Relaxed point defects in NScTa2 (I4/mmm)

Each is one defect in a periodic cell, named by the atoms that it adds and removes. Nearby atoms may have rearranged, and its site needn't be the most stable one. Unless it was free, the lattice is the bulk crystal's, which may come from another functional.

O in place of one N atom (N26OSc27Ta54), relaxed in r2SCAN:
108
Lattice="9.8139 0 0 0 9.8139 0 -14.7208 -14.7208 16.8179" pbc="T T T"
O 0 0 0
N 3.256 0 0
N 6.558 0 0
Sc 4.907 1.637 0
Sc 1.67 1.67 0
Sc 8.144 1.67 0
N 0 3.256 0
N 3.267 3.267 0
N 6.547 3.267 0
Sc 1.637 4.907 0
Sc 4.907 4.907 0
Sc 8.177 4.907 0
N 3.267 6.547 0
N 6.547 6.547 0
N 0 6.558 0
Sc 1.67 8.144 0
Sc 8.144 8.144 0
Sc 4.907 8.177 0
N -1.629 -1.629 2.237
N 1.629 -1.629 2.237
N 4.907 -1.635 2.248
Sc 0 0 2.176
Sc 3.27 0 2.151
Sc 6.544 0 2.151
N -1.629 1.629 2.237
N 1.629 1.629 2.237
N 4.907 1.635 2.248
Sc 0 3.27 2.151
Sc 3.273 3.273 2.155
Sc 6.541 3.273 2.155
N -1.635 4.907 2.248
N 1.635 4.907 2.248
N 4.907 4.907 2.249
Sc 0 6.544 2.151
Sc 3.273 6.541 2.155
Sc 6.541 6.541 2.155
Ta -1.637 -1.637 4.312
Ta 1.637 -1.637 4.312
Ta 4.907 -1.635 4.312
Ta -1.637 1.637 4.312
Ta 1.637 1.637 4.312
Ta 4.907 1.635 4.312
Ta -1.635 4.907 4.312
Ta 1.635 4.907 4.312
Ta 4.907 4.907 4.314
Ta -3.271 -3.271 5.88
Ta 0 -3.27 5.879
Ta 3.271 -3.271 5.88
Ta -3.27 0 5.879
Ta 0 0 5.871
Ta 3.27 0 5.879
Ta -3.271 3.271 5.88
Ta 0 3.27 5.879
Ta 3.271 3.271 5.88
Ta -1.635 -1.635 7.548
Ta 1.635 -1.635 7.548
Ta -1.635 1.635 7.548
Ta 1.635 1.635 7.548
Ta -4.907 -4.907 7.55
Ta -1.636 -4.907 7.55
Ta 1.636 -4.907 7.55
Ta -4.907 -1.636 7.55
Ta -4.907 1.636 7.55
Ta -6.542 -6.542 9.27
Ta -3.272 -6.542 9.27
Ta 0 -6.543 9.268
Ta -6.542 -3.272 9.27
Ta -3.272 -3.272 9.27
Ta 0 -3.271 9.268
Ta -6.543 0 9.268
Ta -3.271 0 9.268
Ta 0 0 9.268
Ta -8.178 -8.178 10.937
Ta -4.907 -8.177 10.938
Ta -1.636 -8.178 10.937
Ta -8.177 -4.907 10.938
Ta -4.907 -4.907 10.947
Ta -1.637 -4.907 10.938
Ta -8.178 -1.636 10.937
Ta -4.907 -1.637 10.938
Ta -1.636 -1.636 10.937
Ta -9.814 -9.814 12.504
Ta -6.542 -9.814 12.506
Ta -3.272 -9.814 12.506
Ta -9.814 -6.542 12.506
Ta -6.544 -6.544 12.506
Ta -3.27 -6.544 12.506
Ta -9.814 -3.272 12.506
Ta -6.544 -3.27 12.506
Ta -3.27 -3.27 12.506
N -9.814 -9.814 14.569
N -6.542 -9.814 14.57
N -3.272 -9.814 14.57
N -9.814 -6.542 14.57
N -6.536 -6.536 14.581
N -3.278 -6.536 14.581
Sc -4.907 -4.907 14.641
N -9.814 -3.272 14.57
N -6.536 -3.278 14.581
N -3.278 -3.278 14.581
Sc -4.907 -11.451 14.667
Sc -11.448 -11.448 14.663
Sc -8.18 -11.448 14.663
Sc -11.448 -8.18 14.663
Sc -8.18 -8.18 14.663
Sc -4.907 -8.177 14.667
Sc -11.451 -4.907 14.667
Sc -8.177 -4.907 14.667
